KLiPbN2 (P-4m2)

The formula and the starting structure were drawn at random, so another structure may well be more stable.

We optimised the atoms and lattice with plane-wave PBE in Quantum ESPRESSO, keeping the symmetry. We then ran the hybrid HSE06 (VASP) and r2SCAN+rVV10 (VASP) on the result. For comparison we relaxed it with the machine-learned potential PET-MAD-S 1.6.

Computing times, on virtual CPUs of a shared server
Method | k-points | One run
PBE (Quantum ESPRESSO) | 9×9×6 | 2.6 min on 2 CPUs
r2SCAN+rVV10 (VASP) | 9×9×6 | not given
HSE06 (VASP) | 5×5×3 | not given
PET-MAD-S 1.6 | n/a | under 1 s on 1 CPU
One run is the wall time to compute the 5-atom cell from scratch, at fixed geometry with those k-points, plus any analysis of its bands, orbitals and charges, which differs between methods.

Spin-orbit coupling is left out of the properties listed below, though the crystal holds Pb.

The crystal is tetragonal (P-4m2). Its primitive cell in fractional coordinates:
a, b, c = 3.875, 3.875, 6.41 Å; α, β, γ = 90°, 90°, 90°
Li 0 0 0.5
N 0.5 0 0.3254
N 0 0.5 0.6746
K 0 0 0
Pb 0.5 0.5 0.5

At 0 K, local-orbital PBE in the program CP2K finds no imaginary vibration at the zone centre. In PBE it is unstable against its elements.

Property | Method and value
Band gap (eV) | PBE gives 0.14, HSE06 gives 0.81, r2SCAN+rVV10 gives 0.23
Formation energy (eV/atom) | PBE gives 0.281, PET-MAD-S 1.6 gives 0.178
Volume per atom (Å³) | PBE gives 19.25, PET-MAD-S 1.6 gives 18.68
Bulk modulus (GPa) | PET-MAD-S 1.6 gives 49
Shear modulus (GPa) | PET-MAD-S 1.6 gives 16
Highest TO phonon at Γ (cm⁻¹) | PET-MAD-S 1.6 gives 474